Relaxed structures from a DFT study of gaseous Ga(NEt2); name: (diethylamido)gallium

They can include metastable forms and fragments. An ion may have rearranged or come apart. Learned potentials proposed many of the starting structures.

The neutral form of Ga(NEt2) (4 C, 1 Ga, 10 H and 1 N atoms, singlet), relaxed in ωB97X-D3(BJ):
16
pbc="F F F"
Ga 0.97 -1.419 1.235
C 1.626 1.564 1.032
C 0.472 1.247 0.087
N 0.106 -0.154 0.132
C -0.991 -0.485 -0.754
C -1.354 -1.964 -0.68
H 1.359 1.331 2.077
H 2.527 0.983 0.769
H 1.895 2.63 0.99
H -0.398 1.883 0.35
H 0.757 1.539 -0.945
H -1.887 0.121 -0.504
H -0.734 -0.225 -1.802
H -2.187 -2.205 -1.357
H -1.663 -2.248 0.34
H -0.498 -2.599 -0.97

The cation of Ga(NEt2) (4 C, 1 Ga, 10 H and 1 N atoms, charge +1, doublet), relaxed in ωB97X-D3(BJ):
16
pbc="F F F"
Ga 1.087 -1.545 1.341
C 1.613 1.558 1.026
C 0.455 1.296 0.074
N 0.064 -0.09 0.078
C -1.025 -0.486 -0.778
C -1.32 -1.975 -0.663
H 1.34 1.315 2.067
H 2.509 0.982 0.74
H 1.896 2.62 1.01
H -0.433 1.906 0.332
H 0.709 1.581 -0.966
H -1.91 0.127 -0.518
H -0.769 -0.199 -1.817
H -2.152 -2.258 -1.323
H -1.616 -2.249 0.363
H -0.45 -2.583 -0.965
